Relaxed structures from a DFT study of Mn at the Σ27 (115)[1-10] symmetric tilt grain boundary in fcc Cu

They can include metastable forms and reference structures, such as a clean host or a free molecule. Learned potentials proposed many of the starting structures, and made any amorphous part.

A bicrystal and its third vector (Cu215Mn, net moment 4.4 μB), relaxed in r2SCAN:
216
Lattice="7.5851 0 0 0 13.1378 0.0038 -0.0001 0.0073 25.0223" pbc="T T T"
Cu 2.519 7.576 0.288
Cu 5.047 7.576 0.288
Cu 7.576 7.575 0.288
Cu 1.255 2.954 0.716
Cu 3.783 2.954 0.716
Cu 6.312 2.954 0.716
Cu 1.255 5.512 1.01
Cu 3.783 5.512 1.01
Cu 6.311 5.513 1.01
Cu 2.518 10.701 0.962
Cu 5.048 10.701 0.962
Cu 7.576 10.701 0.963
Cu 1.255 12.783 1.394
Cu 3.783 12.783 1.394
Cu 6.312 12.783 1.394
Cu 1.255 8.712 2.057
Cu 3.783 8.712 2.057
Cu 6.311 8.712 2.057
Cu 2.518 1.59 2.284
Cu 5.048 1.59 2.284
Cu 7.576 1.59 2.285
Cu 2.519 4.092 2.636
Cu 5.047 4.092 2.636
Cu 7.576 4.092 2.636
Cu 2.519 6.678 3.02
Cu 5.048 6.678 3.02
Cu 7.576 6.676 3.02
Cu 1.254 10.97 3.094
Cu 3.783 10.969 3.088
Cu 6.311 10.97 3.094
Cu 1.254 0.128 3.819
Cu 3.783 0.128 3.816
Cu 6.312 0.128 3.819
Cu 1.254 2.54 4.236
Cu 3.783 2.54 4.233
Cu 6.311 2.54 4.236
Cu 2.52 9.147 4.199
Cu 5.045 9.147 4.199
Cu 7.575 9.144 4.197
Cu 1.255 4.977 4.611
Cu 3.783 4.979 4.609
Cu 6.311 4.977 4.611
Cu 2.522 11.619 5.164
Cu 5.043 11.619 5.164
Cu 7.575 11.619 5.168
Cu 1.255 7.338 5.257
Cu 3.782 7.339 5.259
Cu 6.31 7.338 5.257
Cu 2.521 0.897 5.816
Cu 5.044 0.897 5.816
Cu 7.575 0.895 5.821
Cu 2.521 3.286 6.24
Cu 5.044 3.286 6.24
Cu 7.575 3.284 6.242
Cu 1.255 9.862 6.273
Cu 3.782 9.867 6.283
Cu 6.309 9.862 6.273
Cu 2.519 5.67 6.679
Cu 5.046 5.67 6.679
Cu 7.575 5.669 6.678
Cu 1.261 12.36 7.244
Cu 6.303 12.36 7.244
Cu 2.518 8.089 7.346
Cu 5.046 8.089 7.346
Cu 7.574 8.083 7.342
Cu 3.782 12.362 7.257
Cu 1.262 1.598 7.878
Cu 3.782 1.582 7.888
Cu 6.302 1.598 7.878
Cu 1.254 4.029 8.249
Cu 6.31 4.029 8.249
Cu 3.782 4.019 8.252
Cu 2.514 10.573 8.368
Cu 5.049 10.573 8.368
Cu 7.574 10.551 8.355
Cu 1.254 6.435 8.681
Cu 3.782 6.435 8.681
Cu 6.309 6.435 8.681
Cu 1.254 8.713 9.437
Cu 3.782 8.723 9.437
Cu 6.309 8.713 9.437
Cu 2.544 13.011 9.528
Cu 5.018 13.011 9.528
Mn 7.574 13.016 9.538
Cu 2.514 2.471 9.858
Cu 5.049 2.471 9.858
Cu 7.574 2.509 9.866
Cu 2.517 4.966 10.199
Cu 5.045 4.966 10.199
Cu 7.574 4.983 10.204
Cu 1.262 10.926 10.536
Cu 6.3 10.926 10.536
Cu 3.781 10.952 10.524
Cu 1.256 6.886 11.125
Cu 3.781 6.882 11.12
Cu 6.306 6.886 11.124
Cu 3.781 1.109 11.523
Cu 1.261 1.134 11.551
Cu 6.302 1.134 11.551
Cu 2.522 8.943 11.589
Cu 5.041 8.943 11.589
Cu 7.574 8.944 11.586
Cu 1.253 3.646 11.79
Cu 3.781 3.628 11.78
Cu 6.309 3.646 11.79
Cu 2.513 12.192 12.228
Cu 5.049 12.192 12.228
Cu 7.574 12.19 12.239
Cu 2.52 5.568 12.815
Cu 5.043 5.568 12.815
Cu 7.574 5.575 12.817
Cu 1.253 10.21 13.218
Cu 3.781 10.217 13.214
Cu 6.31 10.21 13.218
Cu 2.519 2.494 13.504
Cu 5.043 2.494 13.504
Cu 7.574 2.491 13.502
Cu 1.254 7.636 13.536
Cu 3.781 7.634 13.536
Cu 6.309 7.636 13.536
Cu 1.253 0.397 13.924
Cu 3.781 0.397 13.914
Cu 6.309 0.397 13.925
Cu 1.253 4.467 14.6
Cu 3.781 4.468 14.605
Cu 6.309 4.467 14.6
Cu 2.517 11.579 14.79
Cu 5.046 11.579 14.79
Cu 7.574 11.576 14.795
Cu 2.518 9.079 15.145
Cu 5.045 9.079 15.145
Cu 7.574 9.078 15.147
Cu 2.517 6.5 15.549
Cu 5.046 6.5 15.549
Cu 7.574 6.499 15.548
Cu 1.254 2.2 15.629
Cu 3.782 2.198 15.63
Cu 6.31 2.2 15.629
Cu 1.253 13.034 16.339
Cu 3.781 13.035 16.336
Cu 6.31 13.034 16.339
Cu 2.517 4.021 16.732
Cu 5.046 4.021 16.732
Cu 7.574 4.022 16.73
Cu 3.782 10.629 16.75
Cu 1.254 10.628 16.751
Cu 6.309 10.628 16.751
Cu 1.254 8.199 17.129
Cu 3.782 8.198 17.129
Cu 6.31 8.199 17.129
Cu 2.517 1.535 17.7
Cu 5.046 1.535 17.7
Cu 7.574 1.535 17.699
Cu 1.253 5.837 17.773
Cu 3.782 5.838 17.773
Cu 6.311 5.837 17.773
Cu 2.518 12.264 18.341
Cu 5.046 12.264 18.341
Cu 7.574 12.264 18.341
Cu 1.253 3.299 18.792
Cu 3.782 3.299 18.793
Cu 6.311 3.299 18.792
Cu 2.519 9.883 18.765
Cu 5.046 9.883 18.765
Cu 7.575 9.883 18.764
Cu 2.518 7.5 19.199
Cu 5.047 7.5 19.199
Cu 7.575 7.499 19.198
Cu 1.254 0.788 19.783
Cu 3.782 0.789 19.782
Cu 6.311 0.788 19.783
Cu 2.518 5.081 19.851
Cu 5.047 5.081 19.851
Cu 7.575 5.08 19.851
Cu 1.254 11.57 20.41
Cu 3.782 11.571 20.41
Cu 6.311 11.57 20.41
Cu 1.254 9.136 20.775
Cu 3.783 9.136 20.776
Cu 6.311 9.136 20.775
Cu 2.518 2.59 20.86
Cu 5.047 2.59 20.86
Cu 7.575 2.59 20.86
Cu 1.254 6.724 21.198
Cu 3.783 6.724 21.198
Cu 6.311 6.724 21.198
Cu 1.254 4.43 21.932
Cu 3.783 4.43 21.932
Cu 6.311 4.43 21.932
Cu 2.518 0.135 22.021
Cu 5.047 0.135 22.021
Cu 7.575 0.135 22.022
Cu 2.518 10.683 22.379
Cu 5.047 10.683 22.379
Cu 7.575 10.683 22.379
Cu 2.519 8.185 22.726
Cu 5.047 8.185 22.726
Cu 7.575 8.185 22.726
Cu 1.255 2.178 22.998
Cu 3.783 2.178 22.997
Cu 6.311 2.178 22.998
Cu 1.255 6.251 23.629
Cu 3.783 6.251 23.628
Cu 6.311 6.251 23.629
Cu 1.255 12.086 24.017
Cu 3.783 12.085 24.018
Cu 6.311 12.086 24.017
Cu 2.519 4.174 24.068
Cu 5.047 4.174 24.068
Cu 7.575 4.175 24.069
Cu 1.254 9.539 24.297
Cu 3.783 9.539 24.297
Cu 6.312 9.539 24.297
Cu 2.519 1.007 24.741
Cu 5.047 1.007 24.741
Cu 7.576 1.007 24.742

A bicrystal and its third vector (Cu71Mn, net moment 4.1 μB), relaxed in r2SCAN:
72
Lattice="2.5284 0 0 0 13.1378 0.0075 0.0003 0.0143 25.0473" pbc="T T T"
Cu 2.527 7.587 0.271
Cu 1.262 2.958 0.709
Cu 1.262 5.524 1.008
Cu 2.527 10.685 0.954
Cu 1.263 12.772 1.388
Cu 1.262 8.697 2.057
Cu 2.526 1.585 2.273
Cu 2.527 4.089 2.628
Cu 2.527 6.673 3.03
Cu 1.262 10.958 3.079
Cu 1.262 0.119 3.805
Cu 1.262 2.533 4.222
Cu 2.526 9.14 4.199
Cu 1.262 4.973 4.604
Cu 2.526 11.603 5.146
Cu 1.262 7.336 5.266
Cu 2.526 0.884 5.801
Cu 2.526 3.278 6.223
Cu 1.262 9.858 6.283
Cu 2.527 5.661 6.674
Cu 1.262 12.336 7.227
Cu 2.526 8.081 7.357
Cu 1.262 1.586 7.858
Cu 1.262 4.013 8.232
Cu 2.526 10.543 8.389
Cu 1.262 6.42 8.676
Cu 1.262 8.684 9.464
Mn 2.526 12.989 9.55
Cu 2.526 2.48 9.853
Cu 2.527 4.955 10.183
Cu 1.262 10.869 10.592
Cu 1.263 6.842 11.134
Cu 1.261 1.165 11.581
Cu 2.527 8.884 11.633
Cu 1.263 3.65 11.784
Cu 2.526 12.211 12.242
Cu 2.527 5.552 12.838
Cu 1.263 10.213 13.221
Cu 2.527 2.541 13.532
Cu 1.263 7.615 13.57
Cu 1.262 0.426 13.94
Cu 1.263 4.501 14.654
Cu 2.527 11.591 14.794
Cu 2.528 9.093 15.157
Cu 2.528 6.523 15.594
Cu 1.264 2.217 15.652
Cu 1.264 13.048 16.347
Cu 2.528 4.03 16.773
Cu 1.263 10.645 16.758
Cu 1.264 8.22 17.151
Cu 2.528 1.547 17.715
Cu 1.264 5.854 17.801
Cu 2.528 12.281 18.351
Cu 1.263 3.303 18.828
Cu 2.527 9.902 18.776
Cu 2.528 7.518 19.217
Cu 1.263 0.805 19.798
Cu 2.528 5.093 19.872
Cu 1.264 11.588 20.419
Cu 1.263 9.154 20.786
Cu 2.528 2.6 20.893
Cu 1.263 6.74 21.212
Cu 2.528 0.153 22.037
Cu 1.264 4.448 21.954
Cu 2.528 10.702 22.387
Cu 2.528 8.205 22.734
Cu 1.263 2.197 23.03
Cu 1.264 6.274 23.642
Cu 1.263 12.1 24.032
Cu 2.527 4.2 24.092
Cu 1.263 9.559 24.301
Cu 2.527 1.018 24.768
